Relaxed point defects in NaAlP2 (P212121)

Each is one defect in a periodic cell, named by the atoms that it adds and removes. Nearby atoms may have rearranged, and its site needn't be the most stable one. Unless it was free, the lattice is the bulk crystal's, which may come from another functional.

One Al vacancy (Al15Na16P32, charge +1, atomic moments summing to 0.9 μB), relaxed in r2SCAN:
63
Lattice="10.3386 0 0 5.1693 -10.271 0 0 0 -13.6181" pbc="T T T"
Al 13.733 -10.179 -13.504
Al 3.615 -0.011 -13.499
P 7.546 -7.525 -12.885
P 9.323 -3.503 -12.469
P 12.866 -6.836 -12.296
P 4.217 -3.306 -12.258
P 7.839 -1.852 -12.291
P 2.623 -1.757 -12.254
P 9.48 -8.409 -12.194
P 14.26 -8.441 -11.971
Na 6.475 -9.493 -10.85
Na 11.71 -4.439 -10.824
Na 11.717 -9.695 -10.736
Na 6.432 -4.112 -10.643
Na 8.915 -7.031 -9.633
Na 8.903 -1.854 -9.589
Na 3.593 -1.805 -9.558
Na 3.657 -6.935 -9.532
P 7.725 -9.522 -8.193
P 11.345 -5.951 -8.167
P 6.19 -5.939 -8.194
P 2.582 -4.369 -8.177
P 7.775 -4.363 -8.165
P 0.972 -0.823 -8.152
P 12.914 -9.539 -8.131
P 6.153 -0.831 -8.131
Al 9.516 -10.267 -6.809
Al 6.955 -7.74 -6.835
Al 12.126 -7.74 -6.817
Al 4.388 -5.131 -6.835
Al 9.557 -5.144 -6.817
Al 1.792 -2.601 -6.812
Al 6.963 -2.609 -6.791
Al 9.542 -0.017 -6.772
P 10.321 -8.481 -5.483
P 3.599 -6.935 -5.503
P 8.728 -6.915 -5.488
P 5.161 -3.36 -5.463
P 10.358 -3.378 -5.461
P 3.564 -1.788 -5.463
P 5.187 -8.505 -5.447
P 8.756 -1.817 -5.428
Na 6.212 -5.923 -4.088
Na 11.605 -5.863 -4.069
Na 6.342 -0.635 -4.068
Na 1.019 -0.88 -3.899
Na 9.013 -3.682 -2.98
Na 9.249 -8.355 -2.853
Na 4.018 -3.207 -2.846
Na 14.518 -8.423 -2.723
P 10.404 -5.885 -1.459
P 12.011 -9.462 -1.375
P 5.101 -5.876 -1.408
P 6.652 -4.395 -1.357
P 11.932 -4.252 -1.379
P 5.267 -0.765 -1.377
P 7.109 -8.999 -0.978
P 0.285 -0.285 -1.032
Al 8.474 -5.374 -0.169
Al 11.165 -7.657 -0.073
Al 3.391 -5.046 -0.004
Al 6.003 -2.531 -0.008
Al 11.161 -2.446 -0.017

One Al vacancy (Al15Na16P32, charge +3), relaxed in r2SCAN:
63
Lattice="10.3386 0 0 5.1693 -10.271 0 0 0 -13.6181" pbc="T T T"
Al 3.369 -5.029 -13.582
Al 5.916 -2.565 -13.598
Al 3.557 -0.042 -13.488
Al 13.622 -10.214 -13.42
P 7.493 -7.513 -12.881
P 9.251 -3.48 -12.644
P 12.87 -6.939 -12.363
P 7.765 -1.911 -12.264
P 9.405 -8.412 -12.205
P 4.145 -3.313 -12.189
P 2.553 -1.771 -12.237
P 14.144 -8.518 -11.813
Na 6.509 -9.517 -10.818
Na 11.657 -4.41 -10.827
Na 11.531 -9.712 -10.681
Na 6.413 -4.088 -10.596
Na 8.922 -6.994 -9.592
Na 8.916 -1.776 -9.573
Na 3.756 -6.795 -9.532
Na 3.604 -1.814 -9.539
P 7.8 -9.51 -8.205
P 6.261 -5.91 -8.191
P 11.429 -5.904 -8.203
P 2.664 -4.333 -8.162
P 7.858 -4.348 -8.186
P 1.049 -0.81 -8.156
P 12.975 -9.54 -8.144
P 6.224 -0.816 -8.14
Al 7.026 -7.726 -6.852
Al 12.2 -7.7 -6.855
Al 9.583 -10.241 -6.816
Al 4.475 -5.088 -6.824
Al 9.637 -5.111 -6.83
Al 1.868 -2.574 -6.79
Al 7.055 -2.598 -6.805
Al 9.627 -0.002 -6.793
P 5.24 -8.479 -5.475
P 10.418 -8.461 -5.504
P 3.667 -6.902 -5.517
P 8.821 -6.909 -5.524
P 5.253 -3.317 -5.463
P 3.646 -1.75 -5.456
P 10.421 -3.354 -5.447
P 8.832 -1.789 -5.44
Na 6.277 -5.963 -4.086
Na 11.581 -5.888 -4.091
Na 6.331 -0.717 -4.074
Na 1.013 -0.815 -3.906
Na 9.004 -3.641 -2.959
Na 9.222 -8.452 -2.915
Na 3.914 -3.266 -2.926
Na 14.347 -8.448 -2.806
P 10.383 -5.922 -1.479
P 11.934 -9.546 -1.351
P 5.009 -5.894 -1.432
P 5.177 -0.829 -1.38
P 6.556 -4.462 -1.308
P 11.905 -4.295 -1.321
P 0.187 -0.222 -0.972
P 7.034 -8.994 -0.919
Al 8.462 -5.426 -0.206
Al 11.106 -7.71 -0.105
Al 11.133 -2.412 -0.062

One Al vacancy (Al15Na16P32, charge -1), relaxed in r2SCAN:
63
Lattice="10.3386 0 0 5.1693 -10.271 0 0 0 -13.6181" pbc="T T T"
Al 11.171 -2.491 -13.573
Al 13.778 -10.159 -13.472
Al 3.655 -0.017 -13.497
P 7.578 -7.537 -12.859
P 12.955 -6.755 -12.357
P 9.378 -3.569 -12.333
P 4.274 -3.329 -12.31
P 7.924 -1.865 -12.275
P 2.679 -1.773 -12.254
P 9.529 -8.426 -12.193
P 14.043 -8.589 -11.807
Na 6.35 -9.429 -10.958
Na 11.829 -4.501 -10.936
Na 11.707 -9.839 -10.759
Na 6.519 -4.358 -10.845
Na 8.95 -7.101 -9.673
Na 3.622 -1.86 -9.596
Na 8.943 -1.935 -9.639
Na 13.836 -7.037 -9.54
P 7.657 -9.524 -8.209
P 11.269 -5.959 -8.154
P 6.12 -5.944 -8.22
P 2.498 -4.373 -8.19
P 7.703 -4.362 -8.181
P 12.836 -9.53 -8.057
P 0.902 -0.816 -8.145
P 6.086 -0.817 -8.126
Al 4.318 -5.134 -6.868
Al 9.447 -10.263 -6.807
Al 6.878 -7.744 -6.846
Al 12.056 -7.73 -6.78
Al 9.481 -5.149 -6.82
Al 1.72 -2.602 -6.82
Al 6.902 -2.598 -6.817
Al 9.48 -0.008 -6.749
P 10.24 -8.477 -5.47
P 3.543 -6.92 -5.522
P 8.649 -6.919 -5.506
P 5.097 -3.353 -5.517
P 10.29 -3.389 -5.461
P 3.498 -1.795 -5.476
P 5.124 -8.49 -5.422
P 8.697 -1.825 -5.441
Na 6.276 -5.761 -4.148
Na 11.728 -5.757 -3.956
Na 6.439 -0.55 -4.004
Na 1.01 -0.884 -3.867
Na 9.31 -8.312 -2.776
Na 9.143 -3.549 -2.821
Na 4.082 -3.194 -2.816
Na 4.427 -8.275 -2.511
P 5.101 -5.64 -1.701
P 12.065 -9.437 -1.387
P 10.398 -5.908 -1.436
P 11.898 -4.245 -1.383
P 5.325 -0.754 -1.359
P 6.814 -4.324 -1.349
P 7.127 -9.032 -0.962
P 0.319 -0.353 -1.037
Al 8.487 -5.377 -0.126
Al 3.504 -5.086 -0.139
Al 11.24 -7.626 -0.027
Al 6.098 -2.534 -0.017

One Al vacancy (Al15Na16P32, charge -3), relaxed in r2SCAN:
63
Lattice="10.3386 0 0 5.1693 -10.271 0 0 0 -13.6181" pbc="T T T"
Al 13.775 -10.219 -13.604
Al 11.17 -7.664 -13.602
Al 8.551 -5.256 -13.555
Al 6.063 -2.484 -13.608
P 13.006 -6.783 -12.435
P 2.568 -1.745 -12.408
P 9.417 -8.565 -12.321
P 9.405 -3.4 -12.317
P 4.204 -3.273 -12.322
P 7.872 -1.782 -12.249
P 7.878 -6.962 -12.118
P 14.168 -8.612 -11.947
Na 6.529 -9.309 -11.041
Na 11.844 -4.45 -10.993
Na 11.736 -9.73 -10.89
Na 6.673 -4.494 -10.933
Na 3.602 -1.72 -9.758
Na 8.903 -1.947 -9.654
Na 3.535 -6.99 -9.641
Na 8.985 -6.957 -9.628
P 7.635 -9.445 -8.302
P 0.887 -0.751 -8.3
P 6.004 -0.747 -8.251
P 12.732 -9.434 -8.201
P 6.03 -5.862 -8.246
P 11.212 -5.885 -8.157
P 2.466 -4.335 -8.22
P 7.644 -4.328 -8.199
Al 14.582 -10.216 -6.979
Al 9.405 -10.196 -6.885
Al 6.84 -7.665 -6.942
Al 1.648 -2.535 -6.919
Al 6.799 -2.531 -6.92
Al 11.999 -7.668 -6.814
Al 4.282 -5.061 -6.822
Al 9.416 -5.095 -6.782
P 5.057 -8.48 -5.653
P 8.627 -1.722 -5.671
P 3.502 -6.903 -5.56
P 3.407 -1.702 -5.597
P 10.202 -8.45 -5.514
P 8.583 -6.91 -5.51
P 10.211 -3.263 -5.532
P 5.033 -3.228 -5.531
Na 0.896 -0.628 -4.116
Na 6.717 -0.93 -3.751
Na 6.322 -7.199 -3.47
Na 12.506 -6.93 -3.062
Na 3.779 -3.029 -2.958
Na 9.352 -8.682 -2.842
Na 9.327 -3.574 -2.842
P 5.078 -5.314 -1.872
P 6.828 -9.571 -1.643
P 12.001 -9.422 -1.38
P 10.302 -5.976 -1.387
P 11.875 -4.384 -1.419
P 10.321 -0.775 -1.415
P 5.255 -0.742 -1.359
P 6.904 -4.22 -1.283
Na 5.659 -7.481 -0.152
Al 3.498 -5.023 -0.185
Al 8.521 -10.236 -0.146
Al 11.117 -2.559 -0.104

One Al vacancy (Al15Na16P32, charge +2, atomic moments summing to 0.4 μB), relaxed in r2SCAN:
63
Lattice="10.3386 0 0 5.1693 -10.271 0 0 0 -13.6181" pbc="T T T"
Al 3.377 -5.012 -13.611
Al 5.938 -2.566 -13.601
Al 3.562 -0.039 -13.497
Al 13.638 -10.222 -13.437
P 7.506 -7.54 -12.899
P 9.28 -3.506 -12.557
P 12.904 -6.927 -12.409
P 7.78 -1.91 -12.26
P 9.425 -8.418 -12.203
P 4.159 -3.309 -12.201
P 2.561 -1.764 -12.243
P 14.166 -8.521 -11.845
Na 6.506 -9.518 -10.823
Na 11.676 -4.41 -10.827
Na 11.57 -9.694 -10.68
Na 6.392 -4.025 -10.558
Na 8.899 -6.982 -9.607
Na 8.913 -1.77 -9.582
Na 3.732 -6.829 -9.536
Na 3.587 -1.811 -9.541
P 7.78 -9.504 -8.199
P 6.252 -5.911 -8.189
P 11.409 -5.925 -8.2
P 2.645 -4.342 -8.178
P 7.844 -4.34 -8.168
P 1.031 -0.81 -8.155
P 12.966 -9.535 -8.14
P 6.214 -0.822 -8.131
Al 14.779 -10.269 -6.779
Al 9.57 -10.243 -6.819
Al 7.013 -7.722 -6.84
Al 12.185 -7.711 -6.844
Al 4.45 -5.101 -6.828
Al 9.627 -5.123 -6.826
Al 1.852 -2.583 -6.802
Al 7.036 -2.597 -6.787
P 5.237 -8.481 -5.454
P 10.396 -8.469 -5.498
P 3.646 -6.911 -5.514
P 8.802 -6.905 -5.504
P 10.418 -3.365 -5.451
P 5.234 -3.338 -5.456
P 3.634 -1.765 -5.469
P 8.826 -1.795 -5.427
Na 6.267 -5.961 -4.084
Na 11.578 -5.894 -4.084
Na 6.332 -0.716 -4.07
Na 1.015 -0.832 -3.902
Na 9.006 -3.654 -2.978
Na 9.231 -8.44 -2.908
Na 3.945 -3.26 -2.908
Na 14.39 -8.435 -2.785
P 10.37 -5.913 -1.471
P 5.023 -5.848 -1.457
P 11.951 -9.529 -1.362
P 11.899 -4.282 -1.352
P 5.2 -0.819 -1.371
P 6.603 -4.429 -1.326
P 7.051 -9.017 -0.963
P 0.202 -0.253 -0.988
Al 8.447 -5.403 -0.182
Al 11.119 -7.699 -0.111
Al 11.127 -2.437 -0.039

One Al vacancy (Al15Na16P32, charge -2, atomic moments summing to 0.5 μB), relaxed in r2SCAN:
63
Lattice="10.3386 0 0 5.1693 -10.271 0 0 0 -13.6181" pbc="T T T"
Al 13.738 -10.236 -13.596
Al 8.552 -5.259 -13.559
Al 6.045 -2.467 -13.583
P 13.041 -6.83 -12.497
P 2.577 -1.72 -12.37
P 9.431 -8.539 -12.324
P 9.396 -3.407 -12.304
P 4.203 -3.254 -12.276
P 7.829 -6.995 -12.17
P 7.862 -1.789 -12.226
P 14.187 -8.594 -11.954
Na 6.561 -9.375 -10.987
Na 11.842 -4.436 -10.967
Na 11.682 -9.753 -10.882
Na 6.64 -4.493 -10.895
Na 3.573 -1.764 -9.677
Na 3.581 -6.96 -9.597
Na 8.919 -6.926 -9.632
Na 8.891 -1.94 -9.61
P 7.657 -9.44 -8.291
P 0.905 -0.743 -8.293
P 12.752 -9.447 -8.231
P 6.054 -5.862 -8.232
P 11.227 -5.882 -8.195
P 2.48 -4.326 -8.219
P 7.667 -4.328 -8.193
P 6.021 -0.757 -8.247
Al 14.595 -10.215 -6.974
Al 9.424 -10.196 -6.881
Al 6.858 -7.668 -6.929
Al 1.663 -2.529 -6.909
Al 6.82 -2.537 -6.909
Al 12.023 -7.662 -6.849
Al 4.298 -5.053 -6.824
Al 9.443 -5.096 -6.787
P 8.644 -1.723 -5.653
P 5.064 -8.472 -5.65
P 3.513 -6.893 -5.578
P 3.426 -1.699 -5.585
P 10.237 -8.441 -5.529
P 8.612 -6.907 -5.507
P 10.232 -3.267 -5.525
P 5.049 -3.233 -5.516
Na 0.844 -0.626 -4.121
Na 6.545 -0.914 -3.896
Na 6.346 -7.169 -3.514
Na 12.42 -6.954 -3.156
Na 3.737 -3.035 -2.969
Na 9.334 -8.698 -2.889
Na 9.284 -3.57 -2.863
P 5.092 -5.326 -1.825
P 6.864 -9.6 -1.675
P 11.999 -9.441 -1.405
P 10.311 -5.952 -1.39
P 11.876 -4.36 -1.391
P 5.255 -0.752 -1.373
P 10.347 -0.741 -1.346
P 6.879 -4.217 -1.245
Na 5.66 -7.552 -0.224
Al 3.503 -4.955 -0.168
Al 8.541 -10.234 -0.142
Al 11.122 -2.543 -0.056
Al 11.166 -7.681 -0.038

One interstitial Al atom (Al17Na16P32, charge +1), loosely relaxed in r2SCAN:
65
Lattice="10.3386 0 0 5.1693 -10.271 0 0 0 -13.6181" pbc="T T T"
Al 11.209 -7.635 -13.596
Al 6.023 -2.506 -13.567
Al 13.833 -10.178 -13.548
Al 3.473 -5.054 -13.542
Al 8.588 -5.048 -13.545
P 9.446 -8.502 -12.272
P 7.854 -6.93 -12.275
P 9.432 -3.271 -12.267
P 2.597 -1.67 -12.33
P 7.848 -1.705 -12.257
P 4.331 -8.295 -12.198
P 12.984 -6.854 -12.245
P 4.195 -3.237 -12.183
Al 5.849 -6.165 -11.077
Na 6.691 -9.633 -10.875
Na 11.82 -4.434 -10.901
Na 11.673 -9.695 -10.827
Na 6.302 -3.145 -10.29
Na 9.162 -1.85 -9.692
Na 8.982 -7.028 -9.635
Na 3.385 -1.845 -9.584
Na 13.661 -7.166 -9.48
P 6.123 -6.086 -8.304
P 12.817 -9.655 -8.186
P 7.701 -9.625 -8.191
P 11.263 -6.057 -8.163
P 2.481 -4.464 -8.212
P 7.696 -4.505 -8.249
P 6.069 -0.958 -8.194
P 0.951 -0.91 -8.112
Al 6.895 -7.855 -6.868
Al 4.296 -5.253 -6.915
Al 6.904 -2.737 -6.855
Al 12.031 -7.864 -6.819
Al 9.469 -5.253 -6.831
Al 1.722 -2.723 -6.791
Al 4.304 -0.132 -6.812
Al 9.458 -0.109 -6.82
P 13.846 -7.02 -5.558
P 5.096 -8.582 -5.523
P 10.245 -8.605 -5.473
P 8.656 -7.034 -5.513
P 5.126 -3.527 -5.527
P 10.248 -3.477 -5.479
P 3.544 -1.948 -5.481
P 8.662 -1.905 -5.503
Na 6.325 -5.898 -4.021
Na 11.537 -5.81 -3.976
Na 6.283 -0.807 -4.02
Na 1.194 -0.68 -4.038
Na 14.355 -8.443 -2.865
Na 9.307 -8.361 -2.784
Na 4.052 -3.319 -2.827
Na 9.223 -3.261 -2.786
P 6.844 -9.386 -1.41
P 5.217 -5.8 -1.379
P 10.401 -0.66 -1.36
P 12.031 -9.402 -1.3
P 10.388 -5.851 -1.289
P 6.826 -4.263 -1.321
P 11.99 -4.292 -1.308
P 5.291 -0.72 -1.338
Al 6.053 -7.591 -0.099
Al 8.624 -10.223 -0.047
Al 11.18 -2.468 -0.036

One interstitial Al atom (Al17Na16P32, charge +3), relaxed in r2SCAN:
65
Lattice="10.3386 0 0 5.1693 -10.271 0 0 0 -13.6181" pbc="T T T"
Al 6.256 -7.684 -13.562
Al 3.626 -5.157 -13.574
Al 6.204 -2.504 -13.61
Al 3.63 -0.007 -13.601
Al 13.999 -10.247 -13.489
Al 11.385 -7.692 -13.436
Al 8.794 -5.123 -13.435
P 2.81 -1.827 -12.383
P 4.412 -3.336 -12.308
P 9.59 -8.574 -12.151
P 9.614 -3.299 -12.195
P 8.009 -1.772 -12.204
P 13.216 -6.894 -12.128
P 4.566 -8.346 -11.983
P 7.996 -7.04 -12.017
Na 0.565 -0.744 -11.116
Na 11.969 -9.806 -10.939
Na 11.888 -4.458 -10.914
Na 6.751 -4.241 -10.944
Al 6.445 -7.679 -10.193
Na 3.684 -1.86 -9.714
Na 9.802 -7.879 -9.428
Na 13.597 -6.907 -9.379
Na 8.598 -2.001 -9.373
P 7.33 -9.376 -8.479
P 5.979 -5.975 -8.344
P 0.698 -0.757 -8.28
P 5.953 -0.735 -8.289
P 12.652 -9.393 -8.198
P 7.487 -4.363 -8.232
P 2.371 -4.272 -8.23
P 11.16 -5.846 -8.115
Al 9.316 -10.21 -6.985
Al 14.453 -10.193 -6.883
Al 6.738 -7.697 -6.856
Al 4.123 -5.072 -6.888
Al 9.309 -5.079 -6.876
Al 6.668 -2.557 -6.895
Al 1.546 -2.506 -6.899
Al 11.926 -7.639 -6.763
P 10.05 -8.457 -5.599
P 10.087 -3.271 -5.563
P 3.334 -1.68 -5.601
P 8.476 -1.732 -5.61
P 4.977 -8.478 -5.515
P 8.507 -6.86 -5.543
P 13.776 -6.864 -5.496
P 4.897 -3.277 -5.531
Na 6.185 -0.54 -4.128
Na 6.265 -5.776 -4.004
Na 11.466 -5.495 -3.999
Na 1.129 -0.518 -4.02
Na 9.016 -2.946 -2.872
Na 9.252 -8.228 -2.814
Na 14.384 -8.246 -2.793
Na 4.106 -3.159 -2.73
P 7.009 -9.44 -1.314
P 5.442 -5.919 -1.277
P 12.115 -4.452 -1.314
P 5.484 -0.691 -1.331
P 10.572 -0.707 -1.265
P 12.228 -9.391 -1.178
P 10.517 -6.002 -1.175
P 7.032 -4.365 -1.198
Al 11.356 -2.606 -0.081

One interstitial Al atom (Al17Na16P32, charge -1), relaxed in r2SCAN:
65
Lattice="10.3386 0 0 5.1693 -10.271 0 0 0 -13.6181" pbc="T T T"
Al 6.087 -2.597 -13.614
Al 8.472 -0.093 -13.54
Al 11.047 -2.396 -13.354
Al 3.135 -0.064 -13.411
P 7.436 -6.74 -12.596
P 9.074 -8.282 -12.471
P 4.809 -4.231 -12.5
P 14.412 -8.596 -12.132
P 12.756 -7.088 -12.119
P 9.309 -3.404 -12.079
P 7.719 -1.823 -12.105
P 2.175 -1.455 -11.88
Na 12.255 -4.218 -11.029
Na 11.825 -9.625 -10.799
Na 6.522 -9.312 -10.694
Na 6.879 -4.477 -10.725
Na 9.114 -6.893 -9.832
Na 3.777 -6.85 -9.596
Na 9.186 -1.783 -9.61
Na 3.765 -1.673 -9.629
P 2.603 -4.273 -8.189
P 7.824 -9.37 -8.099
P 12.919 -9.435 -8.145
P 6.213 -5.832 -8.113
P 11.34 -5.833 -8.144
P 7.789 -4.257 -8.078
P 6.158 -0.721 -8.104
P 1.058 -0.646 -8.051
Al 14.73 -10.138 -6.778
Al 7.014 -7.601 -6.767
Al 12.13 -7.637 -6.831
Al 4.399 -5.016 -6.806
Al 9.576 -5.048 -6.751
Al 1.842 -2.49 -6.816
Al 6.981 -2.479 -6.756
Al 9.593 -10.157 -6.708
P 5.183 -8.354 -5.458
P 3.585 -6.818 -5.542
P 10.392 -3.236 -5.478
P 10.387 -8.368 -5.387
P 8.78 -6.813 -5.396
P 5.184 -3.263 -5.407
P 3.592 -1.699 -5.429
P 8.795 -1.672 -5.443
Na 1.166 -0.612 -4.078
Na 11.67 -6.083 -3.871
Na 6.341 -5.821 -3.854
Na 6.625 -1.51 -3.448
Na 14.016 -9.016 -3.116
Na 9.235 -8.73 -2.781
Na 9.748 -3.325 -2.813
Na 3.837 -3.233 -2.737
P 4.447 -6.626 -1.763
P 7.262 -3.813 -1.702
P 6.692 -9.629 -1.411
P 10.211 -0.856 -1.372
P 11.789 -9.593 -1.264
P 10.433 -5.847 -1.349
P 11.94 -4.211 -1.081
P 4.989 -0.851 -1.096
Al 5.941 -5.315 -0.605
Al 5.622 -7.965 -0.189
Al 3.242 -5.514 -0.073
Al 8.655 -4.938 -0.12
Al 11.044 -7.71 -0.011

One interstitial Al atom (Al17Na16P32, charge -3), relaxed in r2SCAN:
65
Lattice="10.3386 0 0 5.1693 -10.271 0 0 0 -13.6181" pbc="T T T"
Al 11.139 -7.825 -13.453
Al 8.443 -5.188 -13.451
Al 3.56 -0.08 -13.489
Al 5.982 -7.643 -13.309
P 4.249 -3.457 -12.493
P 9.471 -3.352 -12.373
P 2.668 -1.939 -12.378
P 7.845 -1.829 -12.362
P 14.422 -8.482 -12.212
P 12.865 -6.837 -12.223
P 9.847 -9.047 -11.975
P 7.231 -6.351 -11.835
Na 0.398 -0.478 -11.207
Al 7.707 -8.6 -11.025
Na 12.111 -4.241 -10.774
Na 12.144 -9.769 -10.728
Na 5.91 -4.302 -10.381
Na 9.369 -6.248 -9.987
Na 4.229 -7.389 -9.595
Na 8.573 -2.281 -9.612
Na 3.235 -1.056 -9.6
P 8.431 -8.597 -8.583
P 10.844 -1.187 -8.504
P 6.244 -0.76 -8.16
P 12.933 -9.41 -8.066
P 11.364 -5.866 -8.079
P 2.621 -4.329 -8.075
P 7.707 -4.325 -8.001
P 6.092 -5.801 -7.887
Al 9.614 -9.93 -7.082
Al 1.58 -2.52 -7.011
Al 7.131 -7.66 -6.935
Al 9.558 -0.126 -6.931
Al 12.143 -7.648 -6.752
Al 9.559 -5.104 -6.708
Al 6.936 -2.493 -6.691
Al 4.321 -4.987 -6.608
P 3.381 -1.439 -5.87
P 5.303 -8.567 -5.641
P 10.386 -8.424 -5.367
P 3.691 -6.98 -5.417
P 10.358 -3.314 -5.362
P 4.943 -3 -5.427
P 8.767 -6.885 -5.336
P 8.745 -1.753 -5.316
Na 1.183 -0.694 -4.071
Na 6.25 -0.648 -4.083
Na 6.328 -6.136 -4.021
Na 11.445 -5.979 -3.916
Na 14.455 -8.545 -2.904
Na 9.2 -3.443 -2.775
Na 9.2 -8.437 -2.747
Na 4.207 -3.409 -2.714
P 11.991 -9.462 -1.403
P 5.215 -6.052 -1.391
P 6.79 -4.451 -1.432
P 11.837 -4.526 -1.415
P 5.261 -0.804 -1.444
P 10.54 -0.63 -1.318
P 10.221 -6.081 -1.177
P 6.951 -9.333 -1.131
Al 3.383 -5.263 -0.099
Al 6.054 -2.605 -0.108
Al 11.228 -2.605 -0.144
Al 13.766 -10.249 -0.049

One interstitial Al atom (Al17Na16P32, charge +2, atomic moments summing to 0.4 μB), relaxed in r2SCAN:
65
Lattice="10.3386 0 0 5.1693 -10.271 0 0 0 -13.6181" pbc="T T T"
Al 6.059 -7.714 -13.553
Al 11.196 -7.714 -13.569
Al 3.458 -5.174 -13.609
Al 3.467 -0.05 -13.604
Al 8.645 -5.149 -13.431
P 4.273 -3.387 -12.3
P 2.674 -1.861 -12.343
P 7.859 -1.773 -12.259
P 9.456 -8.595 -12.207
P 14.584 -8.456 -12.236
P 12.978 -6.921 -12.235
P 9.465 -3.306 -12.2
P 7.847 -7.069 -12.022
Na 0.58 -0.418 -11.117
Na 11.996 -9.717 -10.974
Na 6.67 -4.231 -10.858
Na 11.773 -4.422 -10.838
Al 6.544 -7.689 -9.95
Na 3.736 -1.831 -9.717
Na 9.855 -7.745 -9.526
Na 13.765 -6.923 -9.535
Na 8.678 -1.934 -9.45
P 7.566 -9.356 -8.314
P 6.159 -5.883 -8.269
P 0.89 -0.721 -8.254
P 12.785 -9.399 -8.222
P 2.52 -4.263 -8.218
P 7.687 -4.277 -8.182
P 6.063 -0.726 -8.233
P 11.297 -5.829 -8.106
Al 9.453 -10.185 -6.898
Al 14.608 -10.164 -6.888
Al 4.273 -5.06 -6.869
Al 1.708 -2.492 -6.87
Al 6.891 -7.637 -6.79
Al 12.068 -7.643 -6.786
Al 9.472 -5.032 -6.833
Al 6.842 -2.513 -6.844
P 8.644 -1.68 -5.556
P 5.105 -8.441 -5.497
P 10.216 -8.418 -5.538
P 3.545 -6.846 -5.491
P 8.669 -6.81 -5.485
P 5.065 -3.28 -5.505
P 10.251 -3.231 -5.509
P 3.49 -1.688 -5.537
Na 6.315 -5.728 -3.951
Na 11.435 -5.709 -4.01
Na 1.078 -0.628 -4.03
Na 6.289 -0.572 -4.043
Na 9.168 -8.337 -2.83
Na 14.382 -8.305 -2.793
Na 3.982 -3.163 -2.804
Na 9.146 -3.174 -2.816
P 11.964 -4.432 -1.353
P 5.27 -0.775 -1.354
P 6.862 -9.459 -1.309
P 12.004 -9.455 -1.321
P 10.343 -5.966 -1.258
P 5.301 -5.933 -1.286
P 10.443 -0.756 -1.322
P 6.894 -4.382 -1.213
Al 11.219 -2.608 -0.062
Al 13.801 -10.267 -0.016
Al 6.052 -2.542 0.001

One interstitial Al atom (Al17Na16P32, charge -2, atomic moments summing to 0.3 μB), relaxed in r2SCAN:
65
Lattice="10.3386 0 0 5.1693 -10.271 0 0 0 -13.6181" pbc="T T T"
Al 11.158 -7.88 -13.461
Al 3.561 -0.138 -13.522
Al 5.947 -7.626 -13.387
Al 8.435 -5.227 -13.43
P 4.219 -3.476 -12.444
P 2.632 -1.961 -12.389
P 14.432 -8.553 -12.292
P 9.447 -3.396 -12.33
P 7.832 -1.861 -12.336
P 12.918 -6.925 -12.225
P 9.876 -9.141 -11.993
P 7.178 -6.409 -11.821
Na 0.472 -0.426 -11.208
Al 7.955 -8.456 -10.907
Na 12.138 -4.293 -10.769
Na 12.187 -9.773 -10.726
Na 5.88 -4.271 -10.328
Na 9.22 -5.89 -9.909
Na 4.339 -7.452 -9.621
Na 8.592 -2.234 -9.587
Na 3.306 -1.107 -9.583
P 8.467 -8.527 -8.578
P 10.871 -1.117 -8.522
P 6.252 -0.736 -8.172
P 12.939 -9.381 -8.08
P 11.356 -5.833 -8.104
P 2.616 -4.298 -8.078
P 7.7 -4.291 -7.978
P 6.086 -5.769 -7.882
Al 9.637 -9.916 -7.084
Al 1.582 -2.482 -7.032
Al 7.121 -7.619 -6.926
Al 9.561 -0.095 -6.937
Al 12.147 -7.614 -6.776
Al 9.564 -5.083 -6.701
Al 6.927 -2.458 -6.685
Al 4.307 -4.96 -6.606
P 3.381 -1.407 -5.882
P 5.3 -8.539 -5.64
P 10.396 -8.404 -5.384
P 3.685 -6.953 -5.417
P 10.365 -3.282 -5.383
P 4.936 -2.973 -5.431
P 8.772 -6.869 -5.335
P 8.748 -1.724 -5.326
Na 1.147 -0.726 -4.096
Na 6.239 -0.646 -4.089
Na 6.333 -6.17 -4.017
Na 11.455 -5.973 -3.918
Na 14.4 -8.599 -2.952
Na 9.172 -8.465 -2.771
Na 9.161 -3.493 -2.826
Na 4.18 -3.421 -2.734
P 5.24 -0.862 -1.456
P 11.966 -9.522 -1.424
P 5.202 -6.033 -1.411
P 11.816 -4.572 -1.386
P 6.795 -4.458 -1.396
P 10.526 -0.684 -1.332
P 6.93 -9.375 -1.082
P 10.21 -6.134 -1.143
Al 3.378 -5.283 -0.082
Al 11.189 -2.654 -0.132
Al 6.034 -2.631 -0.074
Al 8.57 -0.053 -0.089
